Relaxed structures: Pm-3m TiRu(111) on P4/nmm WO3(001)

5 cells of TiRu(111) on 3 of WO3(001), with [1-21] along [110]; the film is strained by +3.9% and −0.1% in the plane and −1.4% along its normal. The learned potential PET-MAD placed the film on the substrate, for up to three pairs of terminations. DFT then relaxed up to 6 Å on each side of the interface, with the rest of the substrate held and the rest of the film rigid, and the same atoms of each slab alone.

The interface (108 O, 35 Ru, 35 Ti and 36 W atoms), relaxed in r2SCAN+rVV10:
214
Lattice="5.3025 5.3025 0 -10.6049 5.3025 0 0 0 48" pbc="T T F"
O 0 2.65 6.616
O -5.303 7.953 6.616
O 0 7.953 6.616
W -5.297 2.653 8.301
W 0.006 2.653 8.301
W -5.297 7.955 8.301
O -1.353 1.298 8.577
O -6.662 3.998 8.566
O -3.957 4.006 8.566
O -1.36 3.998 8.566
O 1.346 4.006 8.566
O 3.942 3.998 8.566
O -9.254 6.601 8.575
O -6.656 6.601 8.577
O -3.952 6.601 8.575
O -1.353 6.601 8.577
O 1.351 6.601 8.575
O -3.957 9.309 8.566
W -7.949 5.304 8.992
W -2.647 5.304 8.992
W 2.656 5.304 8.992
O -5.305 2.655 10.623
O -0.003 2.655 10.623
O -5.305 7.958 10.623
O -7.952 5.3 10.709
O -2.65 5.3 10.709
O 2.653 5.3 10.709
W -5.302 2.651 12.378
W 0 2.651 12.378
W -5.302 7.954 12.378
O -1.326 1.326 12.635
O 1.326 1.326 12.635
O -6.628 3.977 12.635
O -3.977 3.977 12.635
O -1.326 3.977 12.635
O 1.326 3.977 12.635
O 3.977 3.977 12.635
O -6.628 6.628 12.635
O -3.977 6.628 12.635
O -1.326 6.628 12.635
O 1.326 6.628 12.635
O -3.977 9.279 12.635
W -7.954 5.303 12.891
W -2.651 5.303 12.891
W 2.651 5.303 12.891
O -5.302 2.651 14.545
O 0 2.651 14.545
O -5.302 7.954 14.545
O -7.954 5.303 14.644
O -2.651 5.303 14.644
O 2.651 5.303 14.644
W -5.302 2.651 16.298
W 0 2.651 16.298
W -5.302 7.954 16.298
O -1.326 1.326 16.555
O 1.326 1.326 16.555
O -6.628 3.977 16.555
O -3.977 3.977 16.555
O -1.326 3.977 16.555
O 1.326 3.977 16.555
O 3.977 3.977 16.555
O -6.628 6.628 16.555
O -3.977 6.628 16.555
O -1.326 6.628 16.555
O 1.326 6.628 16.555
O -3.977 9.279 16.555
W -7.954 5.303 16.811
W -2.651 5.303 16.811
W 2.651 5.303 16.811
O -5.302 2.651 18.466
O 0 2.651 18.466
O -5.302 7.954 18.466
O -7.954 5.303 18.565
O -2.651 5.303 18.565
O 2.651 5.303 18.565
W -5.302 2.651 20.219
W 0 2.651 20.219
W -5.302 7.954 20.219
O -1.326 1.326 20.475
O 1.326 1.326 20.475
O -6.628 3.977 20.475
O -3.977 3.977 20.475
O -1.326 3.977 20.475
O 1.326 3.977 20.475
O 3.977 3.977 20.475
O -6.628 6.628 20.475
O -3.977 6.628 20.475
O -1.326 6.628 20.475
O 1.326 6.628 20.475
O -3.977 9.279 20.475
W -7.954 5.303 20.732
W -2.651 5.303 20.732
W 2.651 5.303 20.732
O -5.302 2.651 22.386
O 0 2.651 22.386
O -5.302 7.954 22.386
O -7.954 5.303 22.485
O -2.651 5.303 22.485
O 2.651 5.303 22.485
W -5.302 2.651 24.139
W 0 2.651 24.139
W -5.302 7.954 24.139
O -1.326 1.326 24.396
O 1.326 1.326 24.396
O -6.628 3.977 24.396
O -3.977 3.977 24.396
O -1.326 3.977 24.396
O 1.326 3.977 24.396
O 3.977 3.977 24.396
O -6.628 6.628 24.396
O -3.977 6.628 24.396
O -1.326 6.628 24.396
O 1.326 6.628 24.396
O -3.977 9.279 24.396
W -7.961 5.303 24.471
W -2.657 5.306 24.497
W 2.657 5.295 24.65
O 0.106 2.553 26.312
O -5.387 2.787 26.307
O -8.001 5.292 26.362
O -2.746 5.411 26.393
O -5.182 7.938 26.398
O 2.743 5.181 26.472
W 0.035 2.63 28.045
W 0.028 7.888 28.04
O -1.573 3.694 28.063
O 1.569 6.87 28.082
W -5.236 7.917 28.137
W -2.573 5.234 28.21
W -7.883 5.289 28.174
O -6.312 6.321 28.26
O -6.964 3.609 28.366
O -0.942 6.284 28.353
O -1.012 1.071 28.457
O -4.263 4.218 28.477
O 0.899 4.248 28.526
W 2.603 5.284 28.471
O -8.913 6.954 28.457
O -6.858 8.841 28.524
O -4.163 9.463 28.501
O -3.632 6.921 28.808
Ti -7.506 7.55 30.092
Ti -2.931 8.503 30.107
O -2.242 5.067 30.233
O -7.774 5.304 30.23
Ti -0.03 5.334 30.178
O 1.969 5.98 30.294
Ti -1.182 1.078 30.446
Ti -4.248 4.312 30.467
Ru -4.966 6.764 31.224
Ru -1.716 3.393 31.341
Ru 2.495 4.336 31.328
Ru -0.674 7.859 31.265
Ru -9.442 5.691 31.376
Ti -6.739 5.011 31.928
Ti 1.713 7.055 31.944
Ti 0.7 2.784 32.039
Ti -2.406 6.071 31.988
Ti -5.663 9.135 32.006
Ru 0.008 5.29 32.904
Ru -7.42 7.372 32.941
Ru -3.144 8.457 32.883
Ru -1.104 1.03 33.026
Ru -4.217 4.257 32.978
Ti -1.757 3.522 33.793
Ti 2.491 4.59 33.82
Ti -9.179 5.636 33.779
Ti -4.931 6.711 33.758
Ti -0.69 7.794 33.795
Ru -6.688 4.946 34.65
Ru -3.535 1.77 34.662
Ru 0.728 2.825 34.674
Ru -2.445 6.021 34.657
Ru -5.633 9.17 34.659
Ti -1.024 1.067 35.519
Ti -4.205 4.248 35.519
Ti 0.037 5.309 35.519
Ti -7.387 7.43 35.519
Ti -3.145 8.49 35.519
Ru -1.731 3.541 36.391
Ru 2.511 4.602 36.391
Ru -9.154 5.662 36.391
Ru -4.912 6.723 36.391
Ru -0.67 7.783 36.391
Ti -3.487 1.786 37.291
Ti 0.755 2.847 37.291
Ti -6.669 4.968 37.291
Ti -2.427 6.029 37.291
Ti -5.608 9.21 37.291
Ru -1.002 1.087 38.13
Ru -4.184 4.269 38.13
Ru 0.058 5.329 38.13
Ru -7.365 7.45 38.13
Ru -3.123 8.511 38.13
Ti -1.702 3.572 39.058
Ti 2.54 4.632 39.058
Ti -9.126 5.693 39.058
Ti -4.884 6.753 39.058
Ti -0.642 7.814 39.058
Ru -3.465 1.807 39.823
Ru 0.777 2.868 39.823
Ru -6.646 4.989 39.823
Ru -2.404 6.049 39.823
Ru -5.586 9.23 39.823
Ti -0.982 1.107 40.728
Ti -4.163 4.289 40.728
Ti 0.079 5.349 40.728
Ti -7.345 7.47 40.728
Ti -3.103 8.531 40.728
Ru -1.67 3.603 41.349
Ru 2.572 4.663 41.349
Ru -9.093 5.724 41.349
Ru -4.851 6.784 41.349
Ru -0.609 7.845 41.349

The strained slab of Pm-3m TiRu(111) alone (35 Ru and 35 Ti atoms), relaxed in r2SCAN+rVV10:
70
Lattice="5.3025 5.3025 0 -10.6049 5.3025 0 0 0 24" pbc="T T F"
Ti -0.936 0.934 6.558
Ti -4.117 4.115 6.558
Ti 0.125 5.176 6.558
Ti -7.299 7.297 6.558
Ti -3.057 8.357 6.558
Ru -1.632 3.426 7.38
Ru 2.61 4.487 7.38
Ru -9.055 5.547 7.38
Ru -4.813 6.607 7.38
Ru -0.571 7.668 7.38
Ti 0.847 2.728 8.073
Ti -6.576 4.849 8.073
Ti -2.334 5.909 8.073
Ti 1.908 6.97 8.073
Ti -5.516 9.091 8.073
Ru -0.914 0.964 8.988
Ru -4.096 4.145 8.988
Ru 0.146 5.206 8.988
Ru -7.277 7.327 8.988
Ru -3.035 8.387 8.988
Ti -1.615 3.446 9.875
Ti 2.627 4.506 9.875
Ti -9.038 5.567 9.875
Ti -4.796 6.627 9.875
Ti -0.554 7.688 9.875
Ru -3.372 1.69 10.741
Ru 0.87 2.75 10.741
Ru -6.554 4.871 10.741
Ru -2.312 5.932 10.741
Ru -5.493 9.113 10.741
Ti -0.884 0.994 11.607
Ti -4.066 4.175 11.607
Ti 0.176 5.236 11.607
Ti -7.247 7.356 11.607
Ti -3.005 8.417 11.607
Ru -1.591 3.468 12.479
Ru 2.651 4.529 12.479
Ru -9.015 5.589 12.479
Ru -4.773 6.649 12.479
Ru -0.531 7.71 12.479
Ti -3.348 1.713 13.378
Ti 0.894 2.774 13.378
Ti -6.53 4.895 13.378
Ti -2.288 5.955 13.378
Ti -5.469 9.137 13.378
Ru -0.863 1.014 14.217
Ru -4.045 4.195 14.217
Ru 0.197 5.256 14.217
Ru -7.226 7.377 14.217
Ru -2.984 8.437 14.217
Ti -1.563 3.498 15.145
Ti 2.679 4.559 15.145
Ti -8.986 5.62 15.145
Ti -4.745 6.68 15.145
Ti -0.502 7.74 15.145
Ru -3.326 1.734 15.911
Ru 0.916 2.794 15.911
Ru -6.507 4.915 15.911
Ru -2.265 5.976 15.911
Ru -5.447 9.157 15.911
Ti -0.843 1.034 16.816
Ti -4.024 4.215 16.816
Ti 0.218 5.276 16.816
Ti -7.205 7.397 16.816
Ti -2.964 8.457 16.816
Ru -1.531 3.53 17.436
Ru 2.711 4.59 17.436
Ru -8.954 5.651 17.436
Ru -4.712 6.711 17.436
Ru -0.47 7.771 17.436

The interface (108 O, 35 Ru, 35 Ti and 36 W atoms), relaxed in r2SCAN+rVV10:
214
Lattice="5.3025 5.3025 0 -10.6049 5.3025 0 0 0 50.4" pbc="T T F"
O 0 2.65 7.633
O -5.303 7.953 7.633
O 0 7.953 7.633
W -5.297 2.653 9.318
W 0.006 2.653 9.318
W -5.297 7.955 9.318
O -1.353 1.298 9.595
O -6.662 3.998 9.583
O -3.957 4.006 9.583
O -1.36 3.998 9.583
O 1.346 4.006 9.583
O 3.942 3.998 9.583
O -9.254 6.601 9.593
O -6.656 6.601 9.595
O -3.952 6.601 9.593
O -1.353 6.601 9.595
O 1.351 6.601 9.593
O -3.957 9.309 9.583
W -7.949 5.304 10.009
W -2.647 5.304 10.009
W 2.656 5.304 10.009
O -5.305 2.655 11.641
O -0.003 2.655 11.641
O -5.305 7.958 11.641
O -7.952 5.3 11.727
O -2.65 5.3 11.727
O 2.653 5.3 11.727
W -5.302 2.651 13.395
W 0 2.651 13.395
W -5.302 7.954 13.395
O -1.326 1.326 13.652
O 1.326 1.326 13.652
O -6.628 3.977 13.652
O -3.977 3.977 13.652
O -1.326 3.977 13.652
O 1.326 3.977 13.652
O 3.977 3.977 13.652
O -6.628 6.628 13.652
O -3.977 6.628 13.652
O -1.326 6.628 13.652
O 1.326 6.628 13.652
O -3.977 9.279 13.652
W -7.954 5.303 13.908
W -2.651 5.303 13.908
W 2.651 5.303 13.908
O -5.302 2.651 15.563
O 0 2.651 15.563
O -5.302 7.954 15.563
O -7.954 5.303 15.662
O -2.651 5.303 15.662
O 2.651 5.303 15.662
W -5.302 2.651 17.316
W 0 2.651 17.316
W -5.302 7.954 17.316
O -1.326 1.326 17.572
O 1.326 1.326 17.572
O -6.628 3.977 17.572
O -3.977 3.977 17.572
O -1.326 3.977 17.572
O 1.326 3.977 17.572
O 3.977 3.977 17.572
O -6.628 6.628 17.572
O -3.977 6.628 17.572
O -1.326 6.628 17.572
O 1.326 6.628 17.572
O -3.977 9.279 17.572
W -7.954 5.303 17.829
W -2.651 5.303 17.829
W 2.651 5.303 17.829
O -5.302 2.651 19.483
O 0 2.651 19.483
O -5.302 7.954 19.483
O -7.954 5.303 19.582
O -2.651 5.303 19.582
O 2.651 5.303 19.582
W -5.302 2.651 21.236
W 0 2.651 21.236
W -5.302 7.954 21.236
O -1.326 1.326 21.493
O 1.326 1.326 21.493
O -6.628 3.977 21.493
O -3.977 3.977 21.493
O -1.326 3.977 21.493
O 1.326 3.977 21.493
O 3.977 3.977 21.493
O -6.628 6.628 21.493
O -3.977 6.628 21.493
O -1.326 6.628 21.493
O 1.326 6.628 21.493
O -3.977 9.279 21.493
W -7.954 5.303 21.749
W -2.651 5.303 21.749
W 2.651 5.303 21.749
O -5.302 2.651 23.403
O 0 2.651 23.403
O -5.302 7.954 23.403
O -7.954 5.303 23.502
O -2.651 5.303 23.502
O 2.651 5.303 23.502
W -5.302 2.651 25.156
W 0 2.651 25.156
W -5.302 7.954 25.156
O -1.326 1.326 25.413
O 1.326 1.326 25.413
O -6.628 3.977 25.413
O -3.977 3.977 25.413
O -1.326 3.977 25.413
O 1.326 3.977 25.413
O 3.977 3.977 25.413
O -6.628 6.628 25.413
O -3.977 6.628 25.413
O -1.326 6.628 25.413
O 1.326 6.628 25.413
O -3.977 9.279 25.413
W -7.948 5.319 25.543
W -2.654 5.289 25.58
W 2.636 5.301 25.566
O -5.486 7.856 27.231
O -4.896 2.558 27.408
O -2.562 5.107 27.423
O 2.445 5.358 27.415
O -7.968 5.484 27.426
O 0.077 2.869 27.509
O -6.54 4.024 29.016
O 3.945 4.046 29.04
O -4.002 6.605 28.962
W -5.33 7.96 28.964
O -1.536 1.591 29.116
W -5.268 2.734 29.096
O -1.223 6.617 29.115
O -4.029 9.258 29.178
W -0.016 2.775 29.259
W -7.999 5.334 29.29
W -2.656 5.435 29.309
W 2.753 5.355 29.287
O 1.185 1.367 29.647
O -3.89 3.986 29.579
O 1.292 4.147 29.662
O -6.635 6.735 29.744
O -1.207 3.948 30.311
O 1.014 6.923 30.441
O -7.785 4.669 31.038
O 3.433 5.362 31.091
O -2.832 6.12 31.073
Ru 0.13 1.122 31.85
Ru -2.877 4.164 31.892
Ru 1.403 5.232 31.875
Ru -6.039 7.388 31.851
Ru -1.8 8.299 32.018
Ti -0.506 3.455 32.358
Ti 0.636 7.576 32.358
Ti 3.859 4.358 32.638
Ti -7.936 5.603 32.648
Ti -3.737 6.646 32.647
Ru -2.242 1.698 33.525
Ru 2.01 2.749 33.481
Ru -5.377 4.829 33.513
Ru -1.101 5.868 33.524
Ru -4.355 9.089 33.554
Ti 0.226 1.01 34.268
Ti -2.905 4.11 34.288
Ti 1.304 5.204 34.282
Ti -6.115 7.294 34.343
Ti -1.811 8.356 34.308
Ru -4.675 2.373 35.214
Ru -0.428 3.423 35.206
Ru 3.807 4.5 35.234
Ru -7.864 5.573 35.222
Ru -3.608 6.614 35.24
Ti -2.2 1.681 36.017
Ti 2.029 2.743 36.031
Ti -5.364 4.836 36.034
Ti -1.121 5.905 36.017
Ti -4.312 9.103 36.041
Ru 0.294 0.974 36.93
Ru -2.887 4.155 36.93
Ru 1.355 5.216 36.93
Ru -6.069 7.337 36.93
Ru -1.827 8.397 36.93
Ti -4.655 2.388 37.802
Ti -0.413 3.448 37.802
Ti 3.829 4.509 37.802
Ti -7.837 5.569 37.802
Ti -3.594 6.63 37.802
Ru -2.165 1.695 38.678
Ru 2.077 2.755 38.678
Ru -5.346 4.876 38.678
Ru -1.104 5.937 38.678
Ru -4.285 9.118 38.678
Ti 0.315 0.996 39.569
Ti -2.866 4.178 39.569
Ti 1.376 5.238 39.569
Ti -6.048 7.359 39.569
Ti -1.806 8.42 39.569
Ru -4.626 2.416 40.418
Ru -0.384 3.477 40.418
Ru 3.858 4.537 40.418
Ru -7.807 5.598 40.418
Ru -3.565 6.658 40.418
Ti -2.144 1.718 41.353
Ti 2.098 2.779 41.353
Ti -5.325 4.9 41.353
Ti -1.083 5.96 41.353
Ti -4.265 9.142 41.353
Ru 0.334 1.013 42.021
Ru -2.848 4.195 42.021
Ru 1.394 5.255 42.021
Ru -6.029 7.376 42.021
Ru -1.787 8.437 42.021
Ti -4.588 2.459 42.853
Ti -0.346 3.519 42.853
Ti 3.896 4.58 42.853
Ti -7.769 5.64 42.853
Ti -3.527 6.701 42.853

The strained slab of Pm-3m TiRu(111) alone (35 Ru and 35 Ti atoms), relaxed in r2SCAN+rVV10:
70
Lattice="5.3025 5.3025 0 -10.6049 5.3025 0 0 0 24" pbc="T T F"
Ru 0.281 0.897 6.554
Ru -2.903 4.079 6.554
Ru 1.342 5.137 6.554
Ru -6.084 7.258 6.554
Ru -1.839 8.319 6.554
Ti -0.431 3.375 7.212
Ti 3.812 4.435 7.212
Ti -7.854 5.495 7.212
Ti -3.611 6.557 7.212
Ti 0.631 7.616 7.212
Ru -2.186 1.614 8.063
Ru 2.056 2.674 8.063
Ru -5.368 4.795 8.063
Ru -1.126 5.856 8.063
Ru -4.307 9.037 8.062
Ti 0.29 0.913 8.871
Ti -2.892 4.094 8.871
Ti 1.351 5.154 8.871
Ti -6.073 7.275 8.871
Ti -1.831 8.336 8.871
Ru -4.657 2.328 9.78
Ru -0.415 3.388 9.78
Ru 3.827 4.449 9.78
Ru -7.838 5.509 9.78
Ru -3.596 6.57 9.78
Ti -2.174 1.628 10.632
Ti 2.068 2.689 10.632
Ti -5.356 4.81 10.632
Ti -1.114 5.87 10.632
Ti -4.295 9.052 10.632
Ru 0.311 0.93 11.514
Ru -2.871 4.112 11.514
Ru 1.371 5.172 11.514
Ru -6.053 7.293 11.514
Ru -1.81 8.354 11.514
Ti -4.638 2.344 12.386
Ti -0.396 3.405 12.386
Ti 3.845 4.465 12.386
Ti -7.82 5.526 12.386
Ti -3.578 6.586 12.386
Ru -2.148 1.651 13.262
Ru 2.094 2.712 13.262
Ru -5.329 4.832 13.262
Ru -1.088 5.893 13.262
Ru -4.269 9.075 13.262
Ti 0.332 0.953 14.153
Ti -2.85 4.134 14.153
Ti 1.392 5.195 14.153
Ti -6.031 7.316 14.153
Ti -1.789 8.376 14.153
Ru -4.609 2.372 15.002
Ru -0.367 3.433 15.002
Ru 3.875 4.493 15.002
Ru -7.791 5.554 15.002
Ru -3.549 6.614 15.002
Ti -2.127 1.675 15.936
Ti 2.115 2.735 15.936
Ti -5.309 4.856 15.936
Ti -1.067 5.917 15.936
Ti -4.248 9.098 15.936
Ru 0.35 0.97 16.604
Ru -2.831 4.151 16.604
Ru 1.411 5.212 16.604
Ru -6.013 7.333 16.604
Ru -1.771 8.393 16.604
Ti -4.571 2.415 17.437
Ti -0.329 3.475 17.437
Ti 3.913 4.536 17.437
Ti -7.753 5.596 17.437
Ti -3.511 6.657 17.437
